Relaxed crystal structures

Ti2SiC3 (R3m), relaxed in r2SCAN:
{"group": "R3m", "cell": {"a": 3.057, "c": 45.984}, "sites": [["Ti", "3a", 0, 0, 0.357], ["Ti", "3a", 0, 0, 0.0787], ["Ti", "3a", 0, 0, 0.7991], ["Ti", "3a", 0, 0, 0.5185], ["Si", "3a", 0, 0, 0.2354], ["Si", "3a", 0, 0, 0.9573], ["C", "3a", 0, 0, -0.0032], ["C", "3a", 0, 0, 0.7175], ["C", "3a", 0, 0, 0.4389], ["C", "3a", 0, 0, 0.1607], ["C", "3a", 0, 0, 0.8862], ["C", "3a", 0, 0, 0.2756]]}

Ti6Al4C7 (P-6m2), relaxed in r2SCAN:
{"group": "P-6m2", "cell": {"a": 3.166, "c": 22.373}, "sites": [["Ti", "2g", 0, 0, 0.2939], ["Ti", "2h", "1/3", "2/3", 0.3992], ["Ti", "2i", "2/3", "1/3", 0.1882], ["Al", "1a", 0, 0, 0], ["Al", "1b", 0, 0, 0.5], ["Al", "2h", "1/3", "2/3", 0.0916], ["C", "1c", "1/3", "2/3", 0], ["C", "2g", 0, 0, 0.1245], ["C", "2h", "1/3", "2/3", 0.2394], ["C", "2i", "2/3", "1/3", 0.3527]]}

Ti3Be2C4 (R-3m), relaxed in r2SCAN:
{"group": "R-3m", "cell": {"a": 3.056, "c": 30.129}, "sites": [["Ti", "3a", 0, 0, 0], ["Ti", "6c", 0, 0, 0.4162], ["Be", "6c", 0, 0, 0.1887], ["C", "6c", 0, 0, 0.2917], ["C", "6c", 0, 0, 0.1263]]}

Ti3C2Cl (P-3m1), relaxed in PBEsol:
{"group": "P-3m1", "cell": {"a": 3.146, "c": 8.451}, "sites": [["Ti", "1a", 0, 0, 0], ["Ti", "2d", "2/3", "1/3", 0.2625], ["C", "2d", "1/3", "2/3", 0.1507], ["Cl", "1b", 0, 0, 0.5]]}

Ti2AlC2 (P-6m2), relaxed in r2SCAN:
{"group": "P-6m2", "cell": {"a": 3.086, "c": 21.38}, "sites": [["Ti", "2g", 0, 0, 0.2806], ["Ti", "2h", "1/3", "2/3", 0.3935], ["Ti", "2i", "2/3", "1/3", 0.1665], ["Al", "1b", 0, 0, 0.5], ["Al", "2h", "1/3", "2/3", 0.0618], ["C", "2g", 0, 0, 0.1058], ["C", "2h", "1/3", "2/3", 0.2247], ["C", "2i", "2/3", "1/3", 0.3438]]}

Ti5Si2C3 (R-3m), relaxed in PBEsol:
{"group": "R-3m", "cell": {"a": 3.034, "c": 45.49}, "sites": [["Ti", "6c", 0, 0, 0.3079], ["Ti", "6c", 0, 0, 0.219], ["Ti", "3b", 0, 0, 0.5], ["Si", "6c", 0, 0, 0.4033], ["C", "3a", 0, 0, 0], ["C", "6c", 0, 0, 0.1387]]}

Ti5Cd2C3 (R-3m), relaxed in PBEsol:
{"group": "R-3m", "cell": {"a": 3.066, "c": 50.211}, "sites": [["Ti", "6c", 0, 0, 0.311], ["Ti", "6c", 0, 0, 0.2131], ["Ti", "3b", 0, 0, 0.5], ["Cd", "6c", 0, 0, 0.4045], ["C", "3a", 0, 0, 0], ["C", "6c", 0, 0, 0.1411]]}

Ti5Cd4C3 (R-3m), relaxed in r2SCAN:
{"group": "R-3m", "cell": {"a": 3.102, "c": 65.138}, "sites": [["Ti", "6c", 0, 0, 0.3505], ["Ti", "6c", 0, 0, 0.2026], ["Ti", "3b", 0, 0, 0.5], ["Cd", "6c", 0, 0, 0.2789], ["Cd", "6c", 0, 0, 0.4267], ["C", "3a", 0, 0, 0], ["C", "6c", 0, 0, 0.1467]]}

Ti5In2C3 (R-3m), relaxed in PBEsol:
{"group": "R-3m", "cell": {"a": 3.1, "c": 49.417}, "sites": [["Ti", "6c", 0, 0, 0.3109], ["Ti", "6c", 0, 0, 0.2134], ["Ti", "3b", 0, 0, 0.5], ["In", "6c", 0, 0, 0.4044], ["C", "3a", 0, 0, 0], ["C", "6c", 0, 0, 0.1408]]}

Ti5Ag2C3 (R-3m), relaxed in PBEsol:
{"group": "R-3m", "cell": {"a": 3.029, "c": 49.056}, "sites": [["Ti", "6c", 0, 0, 0.3099], ["Ti", "6c", 0, 0, 0.2148], ["Ti", "3b", 0, 0, 0.5], ["Ag", "6c", 0, 0, 0.4043], ["C", "3a", 0, 0, 0], ["C", "6c", 0, 0, 0.1404]]}

Ti7Cd3C4 (R-3m), relaxed in r2SCAN:
{"group": "R-3m", "cell": {"a": 3.089, "c": 72.325}, "sites": [["Ti", "6c", 0, 0, 0.3675], ["Ti", "6c", 0, 0, 0.0654], ["Ti", "6c", 0, 0, 0.1342], ["Ti", "3b", 0, 0, 0.5], ["Cd", "3a", 0, 0, 0], ["Cd", "6c", 0, 0, 0.433], ["C", "6c", 0, 0, 0.2835], ["C", "6c", 0, 0, 0.1846]]}

Ti3CdC2 (P3m1), relaxed in r2SCAN:
{"group": "P3m1", "cell": {"a": 3.087, "c": 29.251}, "sites": [["Ti", "1b", "1/3", "2/3", 0.0854], ["Ti", "1c", "2/3", "1/3", 0.1619], ["Ti", "1c", "2/3", "1/3", 0.3351], ["Ti", "1b", "1/3", "2/3", 0.4153], ["Ti", "1a", 0, 0, 0.4953], ["Ti", "1b", "1/3", "2/3", 0.6673], ["Ti", "1a", 0, 0, 0.7489], ["Ti", "1c", "2/3", "1/3", 0.8303], ["Ti", "1b", "1/3", "2/3", 0.912], ["Cd", "1a", 0, 0, -0.0007], ["Cd", "1a", 0, 0, 0.2481], ["Cd", "1c", "2/3", "1/3", 0.5813], ["C", "1a", 0, 0, 0.1236], ["C", "1a", 0, 0, 0.3709], ["C", "1c", "2/3", "1/3", 0.4594], ["C", "1c", "2/3", "1/3", 0.7027], ["C", "1b", "1/3", "2/3", 0.7897], ["C", "1a", 0, 0, 0.8768]]}

Ti3CdC2 (R3m), relaxed in r2SCAN:
{"group": "R3m", "cell": {"a": 3.089, "c": 87.106}, "sites": [["Ti", "3a", 0, 0, 0.3618], ["Ti", "3a", 0, 0, 0.0544], ["Ti", "3a", 0, 0, 0.1115], ["Ti", "3a", 0, 0, 0.4718], ["Ti", "3a", 0, 0, 0.8321], ["Ti", "3a", 0, 0, 0.2225], ["Ti", "3a", 0, 0, 0.5832], ["Ti", "3a", 0, 0, 0.944], ["Ti", "3a", 0, 0, 0.3048], ["Cd", "3a", 0, 0, 0], ["Cd", "3a", 0, 0, 0.4162], ["Cd", "3a", 0, 0, 0.5273], ["C", "3a", 0, 0, 0.7081], ["C", "3a", 0, 0, 0.7902], ["C", "3a", 0, 0, 0.1533], ["C", "3a", 0, 0, 0.901], ["C", "3a", 0, 0, 0.2636], ["C", "3a", 0, 0, 0.6262]]}
